Relaxed structures from a DFT study of O2 adsorbed on N/Ti-terminated TiN(100)

They can include metastable forms and reference structures, such as a clean host or a free molecule. Learned potentials proposed many of the starting structures, and made any amorphous part.

A slab (N48O2Ti48), relaxed in rev-vdW-DF2 with the first 48 atoms held:
98
Lattice="10.7848 0 0 -4.148 9.9552 0 0 0 22.5" pbc="T T F"
N 0.01 0 6
Ti 2.084 0.415 6
N 4.158 0.83 6
Ti 6.232 1.244 6
N 8.306 1.659 6
Ti -0.405 2.074 6
N 1.669 2.489 6
Ti 3.743 2.904 6
N 5.817 3.318 6
Ti 7.891 3.733 6
N -0.82 4.148 6
Ti 1.254 4.563 6
N 3.328 4.978 6
Ti 5.402 5.392 6
N 7.476 5.807 6
Ti -1.234 6.222 6
N 0.84 6.637 6
Ti 2.914 7.052 6
N 4.988 7.466 6
Ti 7.062 7.881 6
N -1.649 8.296 6
Ti 0.425 8.711 6
N 2.499 9.126 6
Ti 4.573 9.54 6
Ti 0.01 0 8.115
N 2.084 0.415 8.115
Ti 4.158 0.83 8.115
N 6.232 1.244 8.115
Ti 8.306 1.659 8.115
N -0.405 2.074 8.115
Ti 1.669 2.489 8.115
N 3.743 2.904 8.115
Ti 5.817 3.318 8.115
N 7.891 3.733 8.115
Ti -0.82 4.148 8.115
N 1.254 4.563 8.115
Ti 3.328 4.978 8.115
N 5.402 5.392 8.115
Ti 7.476 5.807 8.115
N -1.234 6.222 8.115
Ti 0.84 6.637 8.115
N 2.914 7.052 8.115
Ti 4.988 7.466 8.115
N 7.062 7.881 8.115
Ti -1.649 8.296 8.115
N 0.425 8.711 8.115
Ti 2.499 9.126 8.115
N 4.573 9.54 8.115
N 0.01 0.004 10.242
Ti 2.087 0.413 10.221
N 4.165 0.832 10.244
Ti 6.257 1.248 10.223
Ti -0.43 2.091 10.203
N 1.666 2.488 10.242
Ti 3.743 2.904 10.214
N 5.821 3.319 10.242
Ti 7.917 3.716 10.203
Ti 1.23 4.56 10.223
N 3.321 4.975 10.244
Ti 5.4 5.394 10.221
N 7.477 5.804 10.242
Ti -1.228 6.198 10.223
Ti 2.914 7.052 10.227
N 4.987 7.474 10.244
Ti 7.062 7.881 10.214
N -1.648 8.288 10.244
Ti 0.425 8.711 10.227
Ti 4.566 9.565 10.223
N 8.307 1.66 10.288
N -0.82 4.147 10.288
N 0.839 6.636 10.252
N 2.499 9.127 10.252
Ti 4.153 0.83 12.234
Ti 1.677 2.488 12.226
Ti 5.809 3.319 12.226
Ti 3.334 4.978 12.234
Ti 7.473 5.815 12.226
Ti 0.834 6.629 12.247
Ti 4.989 7.462 12.234
Ti -1.651 8.301 12.234
Ti 2.504 9.134 12.247
Ti -4.134 9.948 12.226
N -0.359 2.044 12.254
N 7.845 3.764 12.254
N 2.089 0.412 12.381
N 6.232 1.252 12.388
N 3.743 2.904 12.378
N 1.254 4.556 12.388
N 5.398 5.396 12.381
N -1.24 6.219 12.388
N 2.912 7.053 12.387
N 7.062 7.881 12.378
N 0.427 8.71 12.387
N 4.579 9.544 12.388
Ti 8.326 1.69 12.503
Ti -0.839 4.119 12.503
O 8.742 2.315 14.279
O -1.255 3.495 14.278

A slab (N48O2Ti48), relaxed in rev-vdW-DF2 with the first 48 atoms held:
98
Lattice="10.7848 0 0 -4.148 9.9552 0 0 0 22.5" pbc="T T F"
N 0.01 0 6
Ti 2.084 0.415 6
N 4.158 0.83 6
Ti 6.232 1.244 6
N 8.306 1.659 6
Ti -0.405 2.074 6
N 1.669 2.489 6
Ti 3.743 2.904 6
N 5.817 3.318 6
Ti 7.891 3.733 6
N -0.82 4.148 6
Ti 1.254 4.563 6
N 3.328 4.978 6
Ti 5.402 5.392 6
N 7.476 5.807 6
Ti -1.234 6.222 6
N 0.84 6.637 6
Ti 2.914 7.052 6
N 4.988 7.466 6
Ti 7.062 7.881 6
N -1.649 8.296 6
Ti 0.425 8.711 6
N 2.499 9.126 6
Ti 4.573 9.54 6
Ti 0.01 0 8.115
N 2.084 0.415 8.115
Ti 4.158 0.83 8.115
N 6.232 1.244 8.115
Ti 8.306 1.659 8.115
N -0.405 2.074 8.115
Ti 1.669 2.489 8.115
N 3.743 2.904 8.115
Ti 5.817 3.318 8.115
N 7.891 3.733 8.115
Ti -0.82 4.148 8.115
N 1.254 4.563 8.115
Ti 3.328 4.978 8.115
N 5.402 5.392 8.115
Ti 7.476 5.807 8.115
N -1.234 6.222 8.115
Ti 0.84 6.637 8.115
N 2.914 7.052 8.115
Ti 4.988 7.466 8.115
N 7.062 7.881 8.115
Ti -1.649 8.296 8.115
N 0.425 8.711 8.115
Ti 2.499 9.126 8.115
N 4.573 9.54 8.115
N 0.006 0.004 10.245
Ti 2.074 0.409 10.223
Ti 6.281 1.259 10.225
Ti -0.454 2.059 10.225
Ti 3.754 2.909 10.223
N 5.821 3.314 10.245
Ti 7.895 3.687 10.216
N -0.82 4.149 10.246
Ti 1.259 4.567 10.225
N 3.329 4.975 10.242
Ti 5.399 5.376 10.218
N 7.477 5.804 10.246
Ti -1.231 6.231 10.223
N 0.839 6.637 10.245
Ti 2.91 7.042 10.223
N 4.987 7.47 10.246
Ti 7.064 7.898 10.217
N -1.65 8.299 10.242
Ti 0.42 8.706 10.225
N 2.499 9.125 10.246
Ti 4.568 9.587 10.216
N 4.166 0.832 10.251
N 8.306 1.659 10.268
N 1.661 2.487 10.251
Ti 4.142 0.824 12.238
Ti 1.683 2.496 12.237
Ti 5.827 3.321 12.242
Ti -0.831 4.151 12.238
Ti 3.33 4.975 12.238
Ti 7.475 5.828 12.23
Ti 0.84 6.636 12.24
Ti 4.987 7.449 12.23
Ti -1.648 8.298 12.238
Ti 2.507 9.124 12.238
Ti -4.145 9.952 12.241
N 7.886 3.77 12.305
N 4.578 9.503 12.304
N 2.082 0.422 12.385
N 6.239 1.243 12.351
N -0.412 2.075 12.351
N 3.745 2.896 12.385
N 1.252 4.557 12.386
N 5.409 5.392 12.382
N -1.239 6.221 12.385
N 2.918 7.052 12.385
N 7.055 7.883 12.382
N 0.427 8.716 12.386
Ti 8.307 1.656 12.791
O 8.446 0.944 14.52
O 8.17 2.362 14.521
